Relaxed crystal structures

Na3FeO4 (I-42m), relaxed in r2SCAN+U:
{"group": "I-42m", "cell": {"a": 5.876, "c": 6.341}, "sites": [["Fe", "2a", 0, 0, 0], ["Na", "2b", 0, 0, 0.5], ["Na", "4d", 0, 0.5, 0.25], ["O", "8i", 0.1578, 0.1578, 0.1754]]}

Na2Fe2O5 (Pbam), relaxed in r2SCAN+U:
{"group": "Pbam", "cell": {"a": 5.374, "b": 10.08, "c": 3.727}, "sites": [["Na", "4h", 0.2676, 0.3809, 0.5], ["Fe", "4g", 0.2319, 0.139, 0], ["O", "2a", 0, 0, 0], ["O", "4h", 0.2493, 0.1168, 0.5], ["O", "4g", 0.0509, 0.3, 0]]}

NaFeO3 (Fd-3m), relaxed in r2SCAN+U:
{"group": "Fd-3m", "origin": 2, "cell": {"a": 9.668}, "sites": [["Fe", "16c", 0, 0, 0], ["Na", "16d", 0.5, 0.5, 0.5], ["O", "48f", 0.3231, 0.125, 0.125]]}

NaFeO3 (R-3), relaxed in r2SCAN+U:
{"group": "R-3", "cell": {"a": 4.964, "c": 15.538}, "sites": [["Na", "6c", 0, 0, 0.3593], ["Fe", "6c", 0, 0, 0.1637], ["O", "18f", 0.3278, 0.0546, 0.2336]]}

Na5Fe2O8 (Cmm2), relaxed in r2SCAN+U:
{"group": "Cmm2", "cell": {"a": 6.997, "b": 8.812, "c": 6.774}, "sites": [["Na", "2a", 0, 0, 0], ["Na", "4c", 0.25, 0.25, 0.2087], ["Na", "4c", 0.25, 0.25, 0.725], ["Fe", "2a", 0, 0, 0.5446], ["Fe", "2b", 0, 0.5, 0.0223], ["O", "4e", 0, 0.1602, 0.4207], ["O", "4d", 0.1852, 0, 0.6944], ["O", "4e", 0, 0.3096, 0.9394], ["O", "4d", 0.2996, 0, 0.1616]]}

KFeO3 (Fd-3m), relaxed in r2SCAN+U:
{"group": "Fd-3m", "origin": 2, "cell": {"a": 9.987}, "sites": [["Fe", "16c", 0, 0, 0], ["K", "16d", 0.5, 0.5, 0.5], ["O", "48f", 0.3135, 0.125, 0.125]]}

KFe2O4 (I-4), relaxed in r2SCAN+U:
{"group": "I-4", "cell": {"a": 5.681, "c": 7.011}, "sites": [["Fe", "2a", 0, 0, 0], ["Fe", "2c", 0, 0.5, 0.25], ["K", "2d", 0, 0.5, 0.75], ["O", "8g", 0.1257, 0.2557, 0.1033]]}
